Relaxed structures from a DFT study of interstitial H near the interface of Si3N4 on the polar faces of GaN

They can include metastable forms and reference structures, such as a clean host or a free molecule. Learned potentials proposed many of the starting structures, and made any amorphous part.

A periodic cell (Ga75H22N146Si50, net moment 1 μB), relaxed in r2SCAN:
293
Lattice="11.4786 0 0 -0.4415 11.4701 0 -0.2932 -0.2245 23.9293" pbc="T T T"
H 7.219 10.253 0.008
N 10.145 1.205 0.435
N 9.139 4.35 0.705
N 4.276 11.06 0.747
N 1.661 0.389 0.835
N 6.961 1.934 0.787
N 3.823 2.697 0.829
N 0.738 3.531 0.849
N 6.102 4.961 0.765
N -0.074 6.491 0.78
N 10.51 9.582 0.831
N 3.008 5.763 0.883
N 5.233 8.055 0.892
N 2.13 8.818 0.937
N 8.272 7.324 0.951
N 7.392 10.372 0.997
Ga 8.705 2.454 1.249
Ga 9.21 10.938 1.308
Ga 6.5 0.24 1.429
Ga 3.349 0.874 1.433
Ga 0.388 1.644 1.351
Ga 5.671 3.147 1.407
Ga 4.713 6.241 1.415
Ga 10.086 7.804 1.442
Ga 0.807 10.151 1.425
Ga 2.557 4.059 1.473
Ga 10.891 4.766 1.514
Ga 7.815 5.527 1.476
Ga 1.729 6.991 1.452
Ga 3.888 9.318 1.493
Ga 6.966 8.587 1.559
N 0.335 1.712 3.334
N 8.768 2.473 3.268
N 9.193 10.913 3.293
N 6.507 0.17 3.385
N 3.452 0.923 3.389
N 5.632 3.236 3.365
N 2.546 3.974 3.414
N 10.932 4.774 3.413
N 7.85 5.521 3.394
N 4.788 6.293 3.385
N 1.663 7.055 3.414
N 10.071 7.823 3.377
N 3.887 9.344 3.415
N 0.785 10.103 3.393
N 6.975 8.588 3.463
Ga 1.662 0.429 3.989
Ga 10.069 1.21 3.986
Ga 6.987 1.966 3.952
Ga 3.881 2.706 4.021
Ga 0.786 3.468 4.021
Ga 9.17 4.227 4.011
Ga 6.074 5.005 4.02
Ga 3.005 5.774 4.001
Ga -0.086 6.562 4.049
Ga 8.313 7.309 4.038
Ga 2.099 8.842 4.033
Ga 10.501 9.631 3.998
Ga 7.43 10.405 3.998
Ga 4.321 11.135 4.048
Ga 5.202 8.062 4.056
N 6.987 1.967 5.922
N 10.506 9.633 5.949
N 7.433 10.398 5.95
N 1.671 0.442 5.959
N 10.075 1.206 5.951
N 3.886 2.723 5.971
N 0.795 3.486 5.969
N 9.187 4.252 5.953
N 6.093 5.013 5.959
N 3.006 5.781 5.958
N -0.09 6.56 5.987
N 8.316 7.325 5.971
N 5.206 8.077 5.988
N 2.112 8.859 5.977
N 4.324 11.143 5.991
Ga 6.54 0.192 6.59
Ga 3.429 0.948 6.615
Ga 0.361 1.709 6.625
Ga 8.741 2.468 6.586
Ga 5.656 3.224 6.585
Ga 2.563 4 6.603
Ga 10.959 4.763 6.595
Ga 7.859 5.533 6.568
Ga 4.767 6.282 6.598
Ga 1.695 7.066 6.591
Ga 10.08 7.862 6.603
Ga 6.981 8.612 6.573
Ga 3.877 9.356 6.605
Ga 0.791 10.137 6.617
Ga 9.193 10.898 6.606
N 8.745 2.484 8.534
N 5.655 3.226 8.534
N 10.979 4.776 8.543
N 7.863 5.554 8.499
N 4.778 6.278 8.54
N 1.707 7.077 8.528
N 10.094 7.896 8.547
N 6.983 8.621 8.512
N 3.883 9.348 8.541
N 6.534 0.186 8.55
N 3.433 0.956 8.566
N 0.375 1.715 8.592
N 2.567 4.005 8.556
N 0.805 10.141 8.584
N 9.198 10.902 8.562
Ga 9.19 4.29 9.118
Ga -0.066 6.591 9.121
Ga 8.318 7.345 9.107
Ga 5.223 8.073 9.128
Ga 10.073 1.218 9.187
Ga 6.98 1.969 9.179
Ga 3.889 2.737 9.206
Ga 0.822 3.501 9.232
Ga 6.114 5.006 9.151
Ga 3.003 5.79 9.185
Ga 2.124 8.85 9.203
Ga 7.43 10.39 9.177
Ga 4.306 11.133 9.164
Ga 1.696 0.434 9.273
Ga 10.533 9.675 9.266
N 9.188 4.34 11.038
N -0.065 6.633 11.037
N 8.334 7.374 11.017
N 10.057 1.243 11.122
N 6.988 1.959 11.145
N 6.133 4.982 11.1
N 3.002 5.799 11.125
N 5.243 8.044 11.059
N 7.424 10.394 11.142
N 4.271 11.093 11.098
N 3.894 2.749 11.155
N 0.823 3.522 11.226
N 2.144 8.831 11.153
N 1.712 0.43 11.251
N 10.548 9.746 11.29
Ga 10.954 4.864 11.624
Ga 6.47 0.154 11.696
Ga 8.768 2.564 11.681
Ga 7.863 5.623 11.701
Ga 4.79 6.253 11.689
Ga 10.082 7.901 11.692
Ga 6.994 8.588 11.683
Ga 3.929 9.282 11.723
Ga 0.344 1.709 11.838
Ga 5.662 3.215 11.76
Ga 1.673 7.051 11.783
Ga 9.123 11.001 11.85
Ga 3.484 0.961 11.852
Ga 2.604 4.047 11.893
Ga 0.923 10.103 11.973
H 3.765 1.123 13.43
H 0.192 1.515 13.374
N 6.104 0 13.529
N 8.949 2.961 13.53
N 10.791 5.209 13.547
N 8.081 5.786 13.617
N 5.012 6.113 13.584
N 9.993 7.839 13.585
N 6.991 8.294 13.573
N 1.404 7.146 13.701
N 4.07 8.695 13.707
N 5.59 3.14 13.846
N 2.971 4.263 13.756
N 9.036 0.005 13.899
N 1.571 9.838 13.901
H -0.015 4.551 13.973
H 6.563 3.387 14.061
Si 9.152 4.583 14.058
Si 8.408 7.43 14.125
H 4.277 9.633 14.086
Si -0.223 6.851 14.2
Si 5.506 7.619 14.172
Si 4.568 4.653 14.331
H 0.431 2.673 14.408
Si 2.39 8.359 14.429
H 9.332 10.979 14.455
Si 5.605 1.338 14.553
Si 6.975 11.181 14.581
Si 8.84 1.721 14.684
N 0.547 3.41 15.11
Si 2.184 3.893 15.211
Si 0.891 10.642 15.177
N 7.263 1.378 15.251
N 1.522 0.847 15.457
N 10.673 10.664 15.639
N 9.204 4.332 15.726
N 3.381 2.753 15.825
N 8.493 7.865 15.836
N 4.672 0.483 15.888
N 10.094 1.839 15.888
N -0.406 6.772 15.93
N 5.724 7.653 15.884
N 6.637 10.189 15.899
Si 10.611 3.457 16.144
N 4.725 4.846 16.064
N 2.834 8.089 16.113
Si -0.095 0.821 16.253
Si 3.018 1.197 16.261
H 9.047 5.125 16.333
N 1.978 5.259 16.3
Si 7.068 8.601 16.419
N 1.316 10.088 16.796
Si 9.838 7.587 16.865
Si 4.399 7.945 16.861
Si 5.33 10.901 16.878
H 6.435 2.1 17.04
Si 4.541 3.361 16.965
Si 0.505 5.72 17.013
Si 3.446 5.411 17.152
Si -0.329 10.211 17.254
N 4.313 9.612 17.447
Si 2.582 9.281 17.462
N -0.379 4.207 17.573
N 5.705 2.383 17.7
H 6.889 6.066 17.847
N 2.566 1.403 17.904
N 10.365 8.915 17.917
N -0.121 0.323 17.972
N 6.9 0.148 18.149
N 9.473 6.463 18.092
N 4.034 6.725 18.071
N 7.13 8.788 18.13
N 3.491 4.039 18.173
H 2.028 0.661 18.326
N 0.674 6.74 18.367
H 8.805 2.178 18.659
Si 8.01 6.014 18.803
Si 2.667 2.777 18.93
Si 7.417 10.382 18.858
Si 10.128 3.921 19.047
Si 5.941 1.294 19.123
N 9.711 2.232 19.119
N 2.199 8.97 19.15
Si 10.706 6.575 19.332
Si 10.405 0.692 19.407
N 8.413 4.445 19.353
N 9.03 10.669 19.485
Si 1.722 7.343 19.561
Si 10.175 9.294 19.631
Si 6.561 8.147 19.696
Si 4.32 6.302 19.803
N 5.003 -0.046 19.917
N 1.329 3.1 20.004
N 11 5.049 20.049
N 3.843 2.322 20.077
N 5.456 4.923 20.149
N 7.574 6.9 20.238
N 4.948 7.937 20.225
N 6.426 2.49 20.345
N 2.579 5.969 20.27
N 6.676 9.778 20.293
Si 7.149 4.048 20.427
N 10.026 7.765 20.357
N 2.165 0.349 20.481
Si 1.766 10.077 20.491
N 0.043 9.886 20.55
Si 4.918 3.385 20.733
Si 1.141 4.755 20.668
Si 3.799 0.765 20.759
Si 4.816 9.754 20.761
N 11.02 0.94 21.13
Si 1.152 1.628 21.051
H -0.306 10.683 21.098
Si 8.755 7.388 21.474
N 3.16 9.859 21.604
H 0.054 8.318 21.86
Si 7.288 10.11 21.899
N 8.375 0.303 22.114
N 7.353 4.288 22.175
H 1.425 7.48 22.16
N 8.255 8.776 22.297
H 7.569 0.849 22.444
N 4.078 0.934 22.446
N 4.514 3.638 22.392
N 0.731 4.913 22.386
N 9.498 6.021 22.444
N 5.543 10.151 22.373
Si 9.819 1.257 22.491
N 1.68 2.336 22.54
N 10.123 3.038 22.519
N 0.491 7.67 22.507
H 5.497 6.115 22.568
Si 8.941 4.37 22.865
Si 5.78 4.714 22.945
Si -0.299 6.226 22.938
Si 4.049 10.812 22.923
Si 3.43 2.402 23.035
Si 0.377 3.381 23.053
H 10.181 9.311 23.739
H 4.98 7.884 23.802
H 1.772 8.57 23.848
H 7.964 7.229 23.867

A periodic cell (Ga75H22N146Si50, charge +1), relaxed in r2SCAN:
293
Lattice="11.4786 0 0 -0.4415 11.4701 0 -0.2932 -0.2245 23.9293" pbc="T T T"
H 7.219 10.256 0.007
N 10.155 1.199 0.438
N 9.157 4.35 0.707
N 4.286 11.053 0.747
N 1.67 0.386 0.83
N 6.973 1.93 0.781
N 3.837 2.686 0.833
N 6.115 4.952 0.774
N -0.051 6.503 0.756
N 10.52 9.578 0.82
N 0.751 3.523 0.853
N 3.022 5.755 0.873
N 8.281 7.32 0.944
N 5.241 8.048 0.893
N 2.135 8.812 0.915
N 7.401 10.367 0.995
Ga 8.714 2.451 1.258
Ga 9.219 10.932 1.314
Ga 6.513 0.237 1.438
Ga 3.355 0.865 1.443
Ga 0.397 1.637 1.363
Ga 5.683 3.136 1.42
Ga 4.721 6.236 1.424
Ga 1.747 6.987 1.449
Ga 10.096 7.801 1.436
Ga 0.816 10.147 1.42
Ga 2.571 4.055 1.478
Ga 10.911 4.773 1.51
Ga 7.83 5.525 1.483
Ga 3.892 9.309 1.494
Ga 6.974 8.583 1.562
N 0.34 1.71 3.338
N 8.773 2.473 3.271
N 9.198 10.912 3.294
N 6.512 0.169 3.388
N 3.456 0.921 3.392
N 5.638 3.233 3.37
N 2.553 3.973 3.415
N 10.94 4.777 3.408
N 7.856 5.52 3.396
N 4.793 6.29 3.388
N 1.671 7.054 3.408
N 10.077 7.821 3.37
N 3.89 9.341 3.413
N 0.79 10.1 3.386
N 6.98 8.586 3.463
Ga 1.666 0.425 3.994
Ga 10.073 1.209 3.991
Ga 6.992 1.964 3.961
Ga 3.885 2.704 4.027
Ga 0.791 3.468 4.023
Ga 9.178 4.228 4.013
Ga 6.08 5.004 4.026
Ga 3.009 5.773 4.007
Ga -0.079 6.563 4.048
Ga 8.319 7.309 4.04
Ga 2.103 8.84 4.034
Ga 10.506 9.629 3.997
Ga 7.435 10.403 4.002
Ga 5.206 8.061 4.059
Ga 4.325 11.132 4.052
N 6.987 1.968 5.928
N 10.506 9.634 5.949
N 1.671 0.443 5.961
N 10.074 1.208 5.953
N 3.885 2.724 5.975
N 0.794 3.489 5.97
N 9.188 4.254 5.954
N 6.093 5.015 5.963
N 3.005 5.783 5.962
N -0.09 6.562 5.986
N 8.316 7.327 5.972
N 5.205 8.078 5.99
N 2.111 8.86 5.978
N 7.433 10.399 5.952
N 4.324 11.144 5.993
Ga 6.539 0.193 6.594
Ga 3.429 0.95 6.616
Ga 0.36 1.711 6.625
Ga 8.741 2.471 6.589
Ga 5.655 3.227 6.589
Ga 2.562 4.003 6.605
Ga 10.959 4.766 6.597
Ga 7.859 5.536 6.571
Ga 4.766 6.285 6.601
Ga 1.693 7.069 6.593
Ga 10.079 7.863 6.604
Ga 6.98 8.613 6.575
Ga 3.876 9.357 6.607
Ga 0.79 10.139 6.618
Ga 9.192 10.899 6.607
N 8.738 2.489 8.538
N 5.65 3.232 8.54
N 10.973 4.781 8.546
N 7.857 5.56 8.504
N 4.771 6.284 8.545
N 1.699 7.082 8.531
N 10.086 7.9 8.549
N 6.976 8.625 8.515
N 3.877 9.352 8.545
N 6.529 0.19 8.555
N 3.428 0.962 8.569
N 0.369 1.72 8.594
N 2.561 4.01 8.56
N 0.799 10.147 8.587
N 9.191 10.907 8.564
Ga 9.183 4.295 9.118
Ga -0.074 6.597 9.122
Ga 8.311 7.352 9.111
Ga 5.217 8.078 9.13
Ga 10.067 1.223 9.186
Ga 6.974 1.974 9.181
Ga 3.883 2.743 9.206
Ga 0.815 3.507 9.231
Ga 6.107 5.012 9.152
Ga 2.996 5.796 9.185
Ga 2.116 8.856 9.2
Ga 7.424 10.393 9.177
Ga 4.3 11.138 9.161
Ga 1.691 0.443 9.271
Ga 10.525 9.679 9.263
N 9.175 4.346 11.041
N -0.081 6.643 11.041
N 8.319 7.384 11.027
N 10.045 1.251 11.123
N 6.12 4.992 11.105
N 2.989 5.808 11.13
N 5.23 8.05 11.068
N 7.412 10.397 11.147
N 4.259 11.101 11.098
N 6.975 1.965 11.152
N 3.885 2.759 11.161
N 0.81 3.531 11.229
N 2.13 8.841 11.155
N 1.706 0.445 11.256
N 10.536 9.753 11.29
Ga 10.941 4.872 11.622
Ga 6.46 0.158 11.691
Ga 8.756 2.57 11.682
Ga 7.851 5.629 11.697
Ga 4.777 6.259 11.692
Ga 10.068 7.911 11.695
Ga 6.978 8.594 11.693
Ga 3.916 9.291 11.715
Ga 3.481 0.972 11.846
Ga 0.331 1.719 11.836
Ga 5.653 3.227 11.761
Ga 1.658 7.06 11.777
Ga 9.112 11.007 11.842
Ga 2.59 4.056 11.888
Ga 0.906 10.118 11.957
H 3.814 1.154 13.441
H 0.171 1.522 13.373
N 6.082 -0.013 13.523
N 8.929 2.966 13.535
N 10.769 5.221 13.548
N 8.056 5.79 13.617
N 4.985 6.118 13.598
N 9.967 7.849 13.595
N 6.959 8.296 13.596
N 1.38 7.166 13.7
N 4.045 8.704 13.718
N 2.949 4.265 13.76
N 9.012 0.012 13.9
N 5.57 3.157 13.863
N 1.544 9.871 13.894
H -0.036 4.562 13.971
H 6.544 3.399 14.079
Si 9.13 4.59 14.055
Si 8.383 7.428 14.126
H 4.261 9.649 14.077
Si -0.245 6.86 14.196
Si 5.472 7.622 14.182
Si 4.543 4.659 14.341
H 0.387 2.681 14.394
Si 2.352 8.394 14.409
Si 5.566 1.335 14.528
H 9.31 10.987 14.453
Si 6.952 11.18 14.574
Si 8.808 1.722 14.682
N 0.512 3.411 15.104
N 7.229 1.374 15.246
Si 2.151 3.882 15.199
Si 0.863 10.683 15.16
N 1.496 0.885 15.449
N 10.649 10.686 15.633
N 9.178 4.348 15.727
N 3.37 2.773 15.837
N 8.462 7.85 15.846
N 4.651 0.493 15.889
N 10.054 1.847 15.9
N -0.42 6.779 15.933
N 5.672 7.643 15.921
N 6.613 10.182 15.895
Si 10.576 3.462 16.139
N 4.697 4.881 16.098
N 2.772 8.15 16.109
Si -0.122 0.844 16.254
Si 2.999 1.212 16.258
H 9.026 5.146 16.327
N 1.937 5.252 16.289
Si 7.04 8.596 16.425
Si 4.323 8.002 16.828
N 1.292 10.16 16.794
Si 9.823 7.594 16.859
Si 5.331 10.927 16.869
H 6.427 2.11 17.028
Si 4.536 3.369 16.978
Si 0.465 5.707 17.006
Si 3.386 5.379 17.143
Si -0.357 10.231 17.245
Si 2.562 9.379 17.446
N 4.294 9.644 17.448
N 11.08 4.198 17.572
N 5.705 2.39 17.702
N 2.55 1.407 17.904
H 6.905 6.063 17.864
N 10.379 8.91 17.909
N -0.144 0.333 17.974
N 6.909 0.148 18.147
N 9.495 6.459 18.091
N 3.741 6.787 18.128
N 7.127 8.785 18.133
N 3.482 4.045 18.194
H 1.979 0.68 18.307
N 0.718 6.71 18.391
H 8.836 2.172 18.627
Si 8.035 6.007 18.814
Si 2.671 2.766 18.943
Si 7.423 10.377 18.858
Si 5.949 1.292 19.119
N 9.71 2.225 19.149
Si 10.141 3.907 19.061
Si 2.176 7.206 19.079
N 2.199 8.937 19.124
Si 10.725 6.561 19.321
Si 10.405 0.684 19.425
N 8.432 4.44 19.363
N 9.039 10.651 19.491
Si 10.197 9.283 19.628
Si 6.589 8.135 19.7
N 5.021 -0.054 19.913
N 1.347 3.092 20.02
N 11.025 5.047 20.045
Si 4.363 6.254 19.964
N 3.872 2.302 20.063
N 5.467 4.903 20.162
N 7.612 6.9 20.242
N 4.975 7.894 20.224
N 6.449 2.477 20.346
N 2.572 6.015 20.306
N 6.683 9.767 20.296
N 10.085 7.748 20.353
N 2.18 0.329 20.47
Si 7.192 4.016 20.45
N 0.07 9.863 20.549
Si 1.788 10.051 20.478
Si 4.943 3.35 20.747
Si 1.147 4.743 20.685
Si 3.811 0.747 20.757
Si 4.844 9.769 20.767
N 11.033 0.919 21.136
Si 1.165 1.603 21.06
H -0.273 10.664 21.097
Si 8.803 7.38 21.475
N 3.186 9.843 21.583
H 0.202 8.331 21.844
Si 7.315 10.103 21.902
N 8.387 0.295 22.116
H 1.553 7.363 22.053
N 7.374 4.28 22.183
N 8.297 8.775 22.277
N 4.093 0.919 22.44
N 4.532 3.619 22.394
N 0.757 4.876 22.39
N 9.536 6.011 22.432
N 0.609 7.561 22.36
N 5.562 10.141 22.375
H 7.585 0.83 22.471
Si 9.831 1.244 22.507
N 1.697 2.306 22.545
N 10.139 3.026 22.518
H 5.508 6.09 22.568
Si 8.968 4.364 22.875
Si -0.252 6.209 22.918
Si 4.067 10.802 22.931
Si 3.443 2.382 23.046
Si 5.797 4.693 22.965
Si 0.394 3.352 23.063
H 10.169 9.316 23.728
H 4.986 7.874 23.803
H 1.797 8.549 23.824
H 7.968 7.22 23.86

A periodic cell (Ga75H22N146Si50, charge -1), relaxed in r2SCAN:
293
Lattice="11.4786 0 0 -0.4415 11.4701 0 -0.2932 -0.2245 23.9293" pbc="T T T"
H 7.239 10.238 0.017
N 10.139 1.214 0.436
N 9.129 4.353 0.707
N 4.265 11.068 0.747
N 1.654 0.394 0.844
N 6.954 1.941 0.795
N 3.815 2.704 0.828
N 0.73 3.54 0.847
N 6.093 4.968 0.76
N -0.087 6.495 0.797
N 10.502 9.589 0.843
N 3.001 5.769 0.899
N 5.229 8.062 0.894
N 2.126 8.822 0.946
N 8.265 7.329 0.963
N 7.386 10.379 1.006
Ga 8.701 2.459 1.239
Ga 0.38 1.655 1.341
Ga 9.205 10.947 1.305
Ga 6.49 0.243 1.419
Ga 3.344 0.881 1.428
Ga 5.662 3.156 1.398
Ga 4.71 6.246 1.41
Ga 10.08 7.808 1.447
Ga 0.8 10.154 1.426
Ga 2.546 4.062 1.469
Ga 10.88 4.769 1.513
Ga 7.807 5.53 1.471
Ga 1.716 6.995 1.452
Ga 3.883 9.324 1.489
Ga 6.961 8.593 1.562
N 0.33 1.715 3.333
N 8.764 2.474 3.268
N 9.19 10.917 3.297
N 6.502 0.171 3.383
N 3.448 0.926 3.389
N 5.627 3.24 3.362
N 2.541 3.975 3.415
N 10.927 4.775 3.417
N 7.845 5.523 3.394
N 4.785 6.296 3.385
N 1.658 7.058 3.418
N 10.066 7.826 3.385
N 3.883 9.345 3.415
N 0.78 10.105 3.397
N 6.97 8.591 3.468
Ga 6.982 1.968 3.943
Ga 1.658 0.433 3.984
Ga 10.065 1.214 3.984
Ga 3.877 2.708 4.018
Ga 0.781 3.469 4.019
Ga 9.164 4.228 4.009
Ga 6.07 5.007 4.017
Ga 3.001 5.776 3.995
Ga -0.091 6.563 4.048
Ga 8.308 7.31 4.037
Ga 2.096 8.844 4.031
Ga 10.496 9.634 3.998
Ga 7.426 10.409 3.996
Ga 4.317 11.137 4.045
Ga 5.197 8.064 4.055
N 6.985 1.965 5.918
N 7.431 10.397 5.95
N 1.669 0.441 5.957
N 10.072 1.205 5.951
N 3.884 2.721 5.969
N 0.792 3.484 5.968
N 9.184 4.25 5.952
N 6.091 5.012 5.957
N 3.005 5.78 5.956
N -0.092 6.558 5.987
N 8.313 7.324 5.972
N 5.204 8.076 5.989
N 2.11 8.858 5.977
N 10.504 9.632 5.951
N 4.323 11.141 5.989
Ga 6.538 0.19 6.589
Ga 3.428 0.945 6.612
Ga 0.359 1.707 6.622
Ga 8.738 2.466 6.583
Ga 5.655 3.222 6.581
Ga 2.561 3.999 6.599
Ga 10.957 4.761 6.593
Ga 7.856 5.532 6.567
Ga 4.766 6.28 6.596
Ga 1.694 7.065 6.588
Ga 10.078 7.86 6.602
Ga 6.979 8.611 6.572
Ga 3.876 9.355 6.605
Ga 0.789 10.135 6.615
Ga 9.191 10.896 6.606
N 6.534 0.181 8.548
N 8.745 2.48 8.531
N 5.657 3.222 8.53
N 10.979 4.771 8.54
N 7.863 5.55 8.497
N 4.78 6.274 8.538
N 1.707 7.073 8.524
N 10.094 7.892 8.546
N 6.983 8.618 8.511
N 3.883 9.344 8.54
N 3.434 0.949 8.562
N 0.375 1.709 8.589
N 2.568 4 8.552
N 0.805 10.134 8.58
N 9.198 10.897 8.561
Ga 9.189 4.286 9.118
Ga -0.065 6.586 9.12
Ga 8.318 7.34 9.107
Ga 5.224 8.069 9.13
Ga 10.073 1.213 9.187
Ga 6.981 1.964 9.179
Ga 3.891 2.73 9.201
Ga 0.823 3.495 9.23
Ga 6.116 5.001 9.153
Ga 3.005 5.786 9.182
Ga 2.125 8.846 9.204
Ga 7.43 10.386 9.181
Ga 4.308 11.127 9.166
Ga 1.697 0.427 9.271
Ga 10.534 9.67 9.27
N 9.189 4.333 11.035
N -0.063 6.626 11.032
N 8.335 7.365 11.014
N 10.057 1.235 11.119
N 6.991 1.951 11.141
N 3.9 2.736 11.143
N 6.137 4.973 11.1
N 3.006 5.793 11.118
N 5.248 8.038 11.059
N 7.426 10.387 11.144
N 4.276 11.085 11.098
N 1.713 0.417 11.241
N 0.826 3.512 11.22
N 2.148 8.825 11.151
N 10.55 9.739 11.289
Ga 10.958 4.856 11.625
Ga 6.472 0.148 11.704
Ga 8.77 2.558 11.681
Ga 7.866 5.617 11.71
Ga 4.793 6.247 11.69
Ga 10.083 7.893 11.692
Ga 7.001 8.579 11.69
Ga 3.934 9.274 11.731
Ga 0.347 1.696 11.833
Ga 5.664 3.204 11.763
Ga 1.676 7.043 11.782
Ga 3.482 0.951 11.853
Ga 2.611 4.036 11.882
Ga 9.126 10.993 11.859
Ga 0.928 10.093 11.984
H 3.726 1.1 13.422
H 0.198 1.483 13.365
N 6.112 0.001 13.536
N 8.954 2.951 13.525
N 10.796 5.199 13.539
N 8.09 5.779 13.622
N 5.021 6.109 13.579
N 9.996 7.835 13.578
N 7.005 8.285 13.576
N 2.993 4.238 13.73
N 1.407 7.138 13.692
N 4.079 8.687 13.704
N 5.605 3.127 13.84
N 9.045 -0.01 13.9
N 1.577 9.824 13.904
H -0.009 4.54 13.97
H 6.58 3.374 14.051
Si 9.161 4.573 14.061
Si 8.421 7.424 14.145
H 4.279 9.622 14.093
Si -0.222 6.844 14.197
Si 5.518 7.613 14.177
Si 4.581 4.644 14.325
H 0.436 2.644 14.392
Si 2.398 8.342 14.436
H 9.342 10.967 14.459
Si 5.626 1.334 14.576
Si 6.983 11.17 14.591
Si 8.854 1.712 14.684
N 0.558 3.391 15.079
Si 2.199 3.868 15.184
Si 0.908 10.622 15.192
N 7.282 1.37 15.258
N 1.536 0.829 15.457
N 10.689 10.648 15.648
N 9.213 4.31 15.724
N 3.399 2.734 15.805
N 4.683 0.47 15.892
N 10.113 1.824 15.872
N -0.416 6.751 15.907
N 5.738 7.652 15.881
N 8.513 7.852 15.857
N 6.644 10.18 15.908
N 4.734 4.838 16.048
Si 10.631 3.442 16.137
N 2.849 8.071 16.107
N 1.998 5.237 16.237
Si -0.081 0.806 16.253
Si 3.029 1.187 16.265
H 9.062 5.103 16.334
Si 7.085 8.591 16.433
N 1.335 10.069 16.808
Si 9.87 7.566 16.901
Si 4.411 7.935 16.862
Si 5.326 10.882 16.892
Si 4.541 3.362 16.957
Si 0.53 5.703 16.974
H 6.443 2.107 17.052
Si 3.44 5.417 17.132
Si -0.308 10.206 17.272
Si 2.573 9.23 17.506
N 4.31 9.593 17.456
N -0.351 4.196 17.55
N 5.702 2.387 17.698
H 6.99 6.099 17.838
N 2.569 1.41 17.902
N 10.383 8.92 17.937
N -0.106 0.328 17.97
N 4.075 6.709 18.052
N 7.133 8.793 18.14
N 6.881 0.146 18.154
N 3.484 4.041 18.152
N 9.567 6.483 18.163
H 2.04 0.667 18.331
N 0.788 6.712 18.255
H 8.792 2.216 18.7
Si 8.087 6.049 18.828
Si 2.669 2.789 18.929
Si 7.409 10.39 18.868
Si 10.145 3.965 19.031
Si 5.923 1.302 19.128
N 9.728 2.261 19.092
N 2.181 8.947 19.186
Si 10.403 0.716 19.391
N 8.426 4.46 19.361
Si 10.891 6.67 19.435
N 9.018 10.702 19.475
Si 1.596 7.313 19.637
Si 10.15 9.313 19.646
Si 6.551 8.144 19.7
Si 4.298 6.31 19.791
N 4.993 -0.05 19.923
N 1.354 3.122 20.017
N 11.025 5.054 20.045
N 3.866 2.316 20.055
N 5.456 4.924 20.147
N 4.935 7.948 20.221
N 6.435 2.498 20.343
N 2.611 5.972 20.291
N 7.541 6.888 20.257
N 6.673 9.779 20.301
Si 7.141 4.074 20.408
N 9.936 7.823 20.386
N 2.156 0.363 20.484
N 0.026 9.916 20.545
Si 1.746 10.078 20.487
Si 4.924 3.389 20.728
Si 1.161 4.814 20.667
Si 3.789 0.768 20.756
Si 4.797 9.747 20.761
Si 1.149 1.654 21.043
N 11.013 0.967 21.124
H -0.318 10.71 21.096
Si 8.71 7.409 21.489
N 3.141 9.868 21.616
H -0.078 8.302 21.867
Si 7.26 10.114 21.911
N 8.367 0.31 22.117
N 7.342 4.294 22.173
H 1.313 7.569 22.184
N 4.064 0.945 22.448
H 7.559 0.87 22.412
N 4.508 3.64 22.389
N 0.726 4.952 22.401
N 8.185 8.768 22.356
N 5.523 10.162 22.377
Si 9.813 1.272 22.474
N 1.67 2.354 22.545
N 10.115 3.054 22.524
N 9.475 6.034 22.459
H 5.483 6.125 22.569
N 0.395 7.753 22.581
Si 8.929 4.383 22.858
Si 5.773 4.722 22.931
Si -0.326 6.25 22.946
Si 4.028 10.818 22.915
Si 3.419 2.414 23.03
Si 0.371 3.411 23.045
H 4.981 7.893 23.803
H 10.19 9.309 23.752
H 7.957 7.251 23.88
H 1.753 8.581 23.857
